Relaxed surfaces of InAs3La3SmSb (P4/nmm)

Miller indices refer to the conventional cell with roughly a = 4.4 Å, c = 27.7 Å. A slab's termination, or an adsorbate's site, needn't be the most stable one. Unless it was free, the lattice is the bulk crystal's, which may come from another functional.

A (001) slab (6 As, 2 In, 6 La, 2 Sb and 2 Sm atoms), relaxed in RPBE:
18
Lattice="4.4372 0 0 0 4.4372 0 0 0 40.6262" pbc="T T F"
Sb 3.328 3.328 7.733
Sm 1.109 1.109 8.102
As 1.109 1.109 11.042
La 3.328 3.328 11.068
La 1.109 1.109 14.126
As 3.328 3.328 14.173
As 1.109 1.109 17.195
La 3.328 3.328 17.23
In 1.109 1.109 19.916
In 3.328 3.328 20.71
La 1.109 1.109 23.396
As 3.328 3.328 23.431
As 1.109 1.109 26.454
La 3.328 3.328 26.5
La 1.109 1.109 29.559
As 3.328 3.328 29.585
Sm 3.328 3.328 32.524
Sb 1.109 1.109 32.893

A (001) slab with H added as an adsorbate (12 As, 1 H, 4 In, 12 La, 4 Sb and 4 Sm atoms), relaxed in RPBE with the first 18 atoms held:
37
Lattice="4.4372 4.4372 0 -4.4372 4.4372 0 0 0 40.6262" pbc="T T F"
Sb -1.109 3.328 6.483
Sb 3.328 3.328 6.483
Sm 1.109 1.109 6.852
Sm 1.109 5.546 6.852
As 1.109 1.109 9.792
La -1.109 3.328 9.818
La 3.328 3.328 9.818
As 1.109 5.546 9.792
La 1.109 1.109 12.876
As -1.109 3.328 12.923
As 3.328 3.328 12.923
La 1.109 5.546 12.876
As 1.109 1.109 15.945
As 1.109 5.546 15.945
La -1.109 3.328 15.98
La 3.328 3.328 15.98
In 1.109 1.109 18.666
In 1.109 5.546 18.666
In -1.111 3.328 19.45
In 3.327 3.328 19.45
La 1.104 1.109 22.131
La 1.105 5.546 22.13
As -1.114 3.33 22.171
As 3.323 3.326 22.171
As 1.102 1.109 25.193
La -1.115 3.331 25.237
La 3.322 3.325 25.237
As 1.106 5.546 25.2
La 1.093 1.109 28.253
As -1.121 3.345 28.344
La 1.11 5.546 28.279
As -1.121 7.748 28.344
Sm -1.146 3.446 31.24
Sm -1.146 7.647 31.24
Sb 0.901 1.109 31.668
Sb 1.174 5.546 31.654
H -1.705 5.546 32.232

A (001) slab with H added as an adsorbate (12 As, 1 H, 4 In, 12 La, 4 Sb and 4 Sm atoms), relaxed in RPBE with the first 18 atoms held:
37
Lattice="4.4372 4.4372 0 -4.4372 4.4372 0 0 0 40.6262" pbc="T T F"
Sb -1.109 3.328 6.483
Sb 3.328 3.328 6.483
Sm 1.109 1.109 6.852
Sm 1.109 5.546 6.852
As 1.109 1.109 9.792
La -1.109 3.328 9.818
La 3.328 3.328 9.818
As 1.109 5.546 9.792
La 1.109 1.109 12.876
As -1.109 3.328 12.923
As 3.328 3.328 12.923
La 1.109 5.546 12.876
As 1.109 1.109 15.945
As 1.109 5.546 15.945
La -1.109 3.328 15.98
La 3.328 3.328 15.98
In 1.109 1.109 18.666
In 1.109 5.546 18.666
In -1.109 3.328 19.451
In 3.328 3.328 19.451
La 1.108 1.109 22.131
La 1.11 5.546 22.131
As -1.109 3.33 22.172
As -1.109 7.763 22.172
As 1.108 1.109 25.198
La -1.109 3.33 25.237
As 1.11 5.546 25.198
La -1.109 7.763 25.237
La 1.105 1.109 28.27
As -1.109 3.338 28.344
La 1.113 5.546 28.27
As -1.109 7.755 28.344
Sm -1.109 3.397 31.245
Sm -1.109 7.696 31.245
Sb 1.034 1.109 31.683
Sb 1.184 5.546 31.683
H -1.109 5.546 32.056

A (001) slab with H added as an adsorbate (12 As, 1 H, 4 In, 12 La, 4 Sb and 4 Sm atoms), relaxed in RPBE with the first 18 atoms held:
37
Lattice="4.4372 4.4372 0 -4.4372 4.4372 0 0 0 40.6262" pbc="T T F"
Sb -1.109 3.328 6.483
Sb 3.328 3.328 6.483
Sm 1.109 1.109 6.852
Sm 1.109 5.546 6.852
As 1.109 1.109 9.792
La -1.109 3.328 9.818
La 3.328 3.328 9.818
As 1.109 5.546 9.792
La 1.109 1.109 12.876
As -1.109 3.328 12.923
As 3.328 3.328 12.923
La 1.109 5.546 12.876
As 1.109 1.109 15.945
As 1.109 5.546 15.945
La -1.109 3.328 15.98
La 3.328 3.328 15.98
In 1.109 1.109 18.666
In 1.109 5.546 18.666
In -1.107 3.33 19.448
In 3.33 3.33 19.451
La 1.124 1.124 22.137
La 1.123 5.56 22.129
As -1.097 3.34 22.166
As 3.341 3.341 22.172
As 1.126 1.126 25.198
La -1.097 3.34 25.218
La 3.346 3.346 25.247
As 1.122 5.56 25.201
La 1.142 1.142 28.253
As -1.11 3.327 28.316
La 1.116 5.553 28.285
As 3.344 3.344 28.353
Sm -1.154 3.283 31.178
Sm 3.267 3.267 31.269
Sb 1.044 1.044 31.657
Sb 1.068 5.505 31.655
H 1.961 1.961 32.877

A (001) slab with H added as an adsorbate (12 As, 1 H, 4 In, 12 La, 4 Sb and 4 Sm atoms), relaxed in RPBE with the first 18 atoms held:
37
Lattice="4.4372 4.4372 0 -4.4372 4.4372 0 0 0 40.6262" pbc="T T F"
Sb -1.109 3.328 6.483
Sb 3.328 3.328 6.483
Sm 1.109 1.109 6.852
Sm 1.109 5.546 6.852
As 1.109 1.109 9.792
La -1.109 3.328 9.818
La 3.328 3.328 9.818
As 1.109 5.546 9.792
La 1.109 1.109 12.876
As -1.109 3.328 12.923
As 3.328 3.328 12.923
La 1.109 5.546 12.876
As 1.109 1.109 15.945
As 1.109 5.546 15.945
La -1.109 3.328 15.98
La 3.328 3.328 15.98
In 1.109 1.109 18.666
In 1.109 5.546 18.666
In -1.109 3.328 19.447
In 3.328 3.328 19.447
La 1.109 1.109 22.131
La 1.109 5.546 22.126
As -1.109 3.328 22.165
As 3.328 3.328 22.165
As 1.109 1.109 25.209
La -1.109 3.328 25.22
La 3.328 3.328 25.22
As 1.109 5.546 25.193
La 1.109 1.109 28.219
As -1.109 3.328 28.331
As 3.328 3.328 28.331
La 1.109 5.546 28.275
Sm -1.109 3.328 31.196
Sm 3.328 3.328 31.196
Sb 1.109 5.546 31.639
Sb 1.109 1.109 31.771
H 1.109 1.109 33.494

A (001) slab with CO added as an adsorbate (12 As, 1 C, 4 In, 12 La, 1 O, 4 Sb and 4 Sm atoms), relaxed in RPBE with the first 18 atoms held:
38
Lattice="4.4372 4.4372 0 -4.4372 4.4372 0 0 0 40.6262" pbc="T T F"
Sb -1.109 3.328 6.483
Sb 3.328 3.328 6.483
Sm 1.109 1.109 6.852
Sm 1.109 5.546 6.852
As 1.109 1.109 9.792
La -1.109 3.328 9.818
La 3.328 3.328 9.818
As 1.109 5.546 9.792
La 1.109 1.109 12.876
As -1.109 3.328 12.923
As 3.328 3.328 12.923
La 1.109 5.546 12.876
As 1.109 1.109 15.945
As 1.109 5.546 15.945
La -1.109 3.328 15.98
La 3.328 3.328 15.98
In 1.109 1.109 18.666
In 1.109 5.546 18.666
In -1.109 3.329 19.458
In 3.328 3.329 19.462
La 1.109 1.113 22.147
La 1.109 5.55 22.147
As -1.109 3.332 22.177
As 3.328 3.332 22.183
As 1.109 1.113 25.205
As 1.109 5.551 25.205
La -1.109 3.332 25.256
La 3.328 3.332 25.257
La 1.109 1.113 28.314
As -1.109 3.332 28.318
La 1.109 5.55 28.314
As 3.328 3.332 28.353
Sm -1.109 3.331 31.325
Sm 3.328 3.331 31.279
Sb 1.109 1.113 31.672
Sb 1.109 5.55 31.672
C -1.109 3.385 33.99
O -1.109 3.418 35.134

A (001) slab with CO added as an adsorbate (12 As, 1 C, 4 In, 12 La, 1 O, 4 Sb and 4 Sm atoms), relaxed in RPBE with the first 18 atoms held:
38
Lattice="4.4372 4.4372 0 -4.4372 4.4372 0 0 0 40.6262" pbc="T T F"
Sb -1.109 3.328 6.483
Sb 3.328 3.328 6.483
Sm 1.109 1.109 6.852
Sm 1.109 5.546 6.852
As 1.109 1.109 9.792
La -1.109 3.328 9.818
La 3.328 3.328 9.818
As 1.109 5.546 9.792
La 1.109 1.109 12.876
As -1.109 3.328 12.923
As 3.328 3.328 12.923
La 1.109 5.546 12.876
As 1.109 1.109 15.945
As 1.109 5.546 15.945
La -1.109 3.328 15.98
La 3.328 3.328 15.98
In 1.109 1.109 18.666
In 1.109 5.546 18.666
In -1.109 3.327 19.458
In 3.328 3.327 19.459
La -3.328 5.542 22.139
La 1.109 5.542 22.139
As -1.109 3.323 22.178
As -1.109 7.761 22.179
La -1.109 3.322 25.248
As -3.328 5.541 25.203
As 1.109 5.541 25.203
La -1.109 7.759 25.25
As -1.109 3.321 28.336
La -3.328 5.539 28.302
La 1.109 5.539 28.302
As -1.109 7.758 28.34
Sm -1.109 3.319 31.266
Sm -1.109 7.757 31.277
Sb -3.328 5.537 31.651
Sb 1.109 5.537 31.651
O -1.109 7.386 35.385
C -1.109 6.785 36.354
